Relaxed crystal structures

Sr2C3 (C2/m), relaxed in r2SCAN+rVV10:
{"group": "C2/m", "cell": {"a": 5.743, "b": 5.619, "c": 6.859, "beta": 129.08}, "sites": [["Sr", "4i", 0.5927, 0, 0.2774], ["C", "2a", 0, 0, 0], ["C", "4i", 0.0394, 0, 0.2138]]}

Ba2C3 (C2/m), relaxed in r2SCAN+rVV10:
{"group": "C2/m", "cell": {"a": 6.16, "b": 6.017, "c": 7.275, "beta": 130.79}, "sites": [["Ba", "4i", 0.5938, 0, 0.2751], ["C", "2a", 0, 0, 0], ["C", "4i", 0.0408, 0, 0.2044]]}

BaSrC3 (Cm), relaxed in r2SCAN+rVV10:
{"group": "Cm", "cell": {"a": 10.669, "b": 4.047, "c": 4.38, "beta": 95.88}, "sites": [["Ba", "2a", 0.366, 0, 0.282], ["Sr", "2a", 0.633, 0, 0.7219], ["C", "2a", 0.9961, 0, -0.0259], ["C", "2a", 0.1026, 0, 0.1652], ["C", "2a", 0.8883, 0, 0.794]]}

Ba2C3 (Pnnm), relaxed in r2SCAN+rVV10:
{"group": "Pnnm", "cell": {"a": 10.782, "b": 4.55, "c": 4.142}, "sites": [["Ba", "4g", 0.3689, 0.1846, 0], ["C", "2a", 0, 0, 0], ["C", "4g", 0.1029, 0.1624, 0]]}

Ba4Sr2C9 (C2/m), relaxed in r2SCAN+rVV10:
{"group": "C2/m", "cell": {"a": 10.717, "b": 12.215, "c": 4.422, "beta": 95.77}, "sites": [["Sr", "4i", 0.365, 0, 0.2804], ["Ba", "8j", 0.368, 0.3307, 0.2817], ["C", "2a", 0, 0, 0], ["C", "4g", 0, 0.3442, 0], ["C", "4i", 0.1057, 0, 0.1872], ["C", "8j", 0.1041, 0.3431, 0.1922]]}

Sr2C3 (C2/m), relaxed in r2SCAN+rVV10:
{"group": "C2/m", "cell": {"a": 10.579, "b": 3.902, "c": 4.157, "beta": 96.33}, "sites": [["Sr", "4i", 0.3644, 0, 0.2834], ["C", "2a", 0, 0, 0], ["C", "4i", 0.1091, 0, 0.1943]]}

WAl2C3 (Cmc21), relaxed in r2SCAN:
{"group": "Cmc2_1", "cell": {"a": 9.819, "b": 5.795, "c": 5.242}, "sites": [["Al", "8b", 0.1691, 0.3381, 0], ["W", "4a", 0, 0.1656, 0.4912], ["C", "8b", 0.1615, 0.3306, 0.3874], ["C", "4a", 0, 0.1646, 0.8705]]}

BaSrC3 (P-1), relaxed in r2SCAN+rVV10:
{"group": "P-1", "cell": {"a": 5.86, "b": 6.006, "c": 5.75, "alpha": 108.55, "beta": 80.15, "gamma": 85.29}, "sites": [["Ba", "2i", 0.7864, 0.9316, 0.2753], ["Sr", "2i", 0.2931, 0.4273, 0.2619], ["C", "2i", 0.75, 0.2767, 0.0259], ["C", "2i", 0.8002, 0.4106, 0.239], ["C", "2i", 0.6966, 0.1359, 0.817]]}

BaSrC3 (P21/m), relaxed in r2SCAN+rVV10:
{"group": "P2_1/m", "cell": {"a": 6.002, "b": 5.722, "c": 7.102, "beta": 130.1}, "sites": [["Ba", "2e", 0.3563, 0.25, 0.2937], ["Sr", "2e", 0.1719, 0.25, 0.7383], ["C", "2e", 0.7573, 0.25, 0.0292], ["C", "2e", 0.8032, 0.25, 0.24], ["C", "2e", 0.7168, 0.25, 0.8211]]}

Ba3SrC6 (P1), relaxed in r2SCAN+rVV10:
{"group": "P1", "cell": {"a": 6.019, "b": 6.104, "c": 5.755, "alpha": 108.31, "beta": 80.15, "gamma": 84.56}, "sites": [["Ba", "1a", 0.79, 0.93, 0.27], ["Ba", "1a", 0.2127, 0.0706, 0.7285], ["Ba", "1a", 0.7203, 0.5765, 0.7335], ["Sr", "1a", 0.3047, 0.4309, 0.2552], ["C", "1a", 0.7525, 0.2567, 0.0071], ["C", "1a", 0.8149, 0.3994, 0.2043], ["C", "1a", 0.6928, 0.1127, 0.8091], ["C", "1a", 0.2522, 0.7271, 0.9758], ["C", "1a", 0.2933, 0.8643, 0.1913], ["C", "1a", 0.2194, 0.5942, 0.7559]]}

Ba3SrC6 (P-1), relaxed in r2SCAN+rVV10:
{"group": "P-1", "cell": {"a": 8.147, "b": 8.96, "c": 5.759, "alpha": 95.5, "beta": 68.64, "gamma": 90.45}, "sites": [["Sr", "2i", 0.9394, 0.1073, 0.2666], ["Ba", "2i", 0.4302, 0.1048, 0.2713], ["Ba", "2i", 0.9294, 0.6065, 0.2644], ["Ba", "2i", 0.4286, 0.6167, 0.2596], ["C", "2i", 0.245, 0.2434, 0.0023], ["C", "2i", 0.2058, 0.3456, 0.1998], ["C", "2i", 0.286, 0.1426, 0.803], ["C", "2i", 0.2362, 0.7654, 0.0135], ["C", "2i", 0.1884, 0.8505, 0.2319], ["C", "2i", 0.2843, 0.6747, 0.8007]]}

Ba3SrC6 (Pm), relaxed in r2SCAN+rVV10:
{"group": "Pm", "cell": {"a": 7.423, "b": 4.51, "c": 6.644, "beta": 91.78}, "sites": [["Sr", "1b", 0.235, 0.5, 0], ["Ba", "1b", 0.7389, 0.5, 0.0924], ["Ba", "1a", 0.2372, 0, 0.5067], ["Ba", "1a", 0.7277, 0, 0.6011], ["C", "1a", -0.0076, 0, 0.0645], ["C", "1a", -0.0707, 0, 0.2498], ["C", "1a", 0.0461, 0, 0.875], ["C", "1b", 0.4765, 0.5, 0.5392], ["C", "1b", 0.5132, 0.5, 0.7364], ["C", "1b", 0.4349, 0.5, 0.3439]]}

Ba3SrC6 (P21), relaxed in r2SCAN+rVV10:
{"group": "P2_1", "cell": {"a": 9.013, "b": 7.414, "c": 6.652, "beta": 89.92}, "sites": [["Sr", "2a", 0.1223, 0.24, 0.6994], ["Ba", "2a", 0.6284, 0.2433, 0.7014], ["Ba", "2a", 0.1244, 0.7444, 0.7864], ["Ba", "2a", 0.6273, 0.7533, 0.7982], ["C", "2a", 0.8819, -0.0112, 0.7692], ["C", "2a", 0.8785, 0.9397, 0.961], ["C", "2a", 0.8847, 0.0266, 0.5732], ["C", "2a", 0.3692, 0.0026, 0.7544], ["C", "2a", 0.3732, 0.9475, 0.9441], ["C", "2a", 0.3664, 0.054, 0.5629]]}

Ba2C3 (Pnnm), relaxed in r2SCAN:
{"group": "Pnnm", "cell": {"a": 7.54, "b": 6.793, "c": 4.57}, "sites": [["Ba", "4g", 0.2552, 0.4594, 0], ["C", "2a", 0, 0, 0], ["C", "4g", 0.9571, 0.1897, 0]]}

Ba3SrC6 (Cm), relaxed in r2SCAN+rVV10:
{"group": "Cm", "cell": {"a": 10.563, "b": 4.246, "c": 9.173, "beta": 90.9}, "sites": [["Ba", "2a", 0, 0, 0], ["Ba", "2a", 0.0054, 0, 0.4874], ["Ba", "2a", 0.272, 0, 0.7287], ["Sr", "2a", 0.7266, 0, 0.2345], ["C", "2a", 0.276, 0, 0.4135], ["C", "2a", 0.3744, 0, 0.3245], ["C", "2a", 0.4759, 0, 0.241], ["C", "2a", 0.5389, 0, 0.7385], ["C", "2a", 0.6292, 0, 0.8405], ["C", "2a", 0.7216, 0, 0.9405]]}
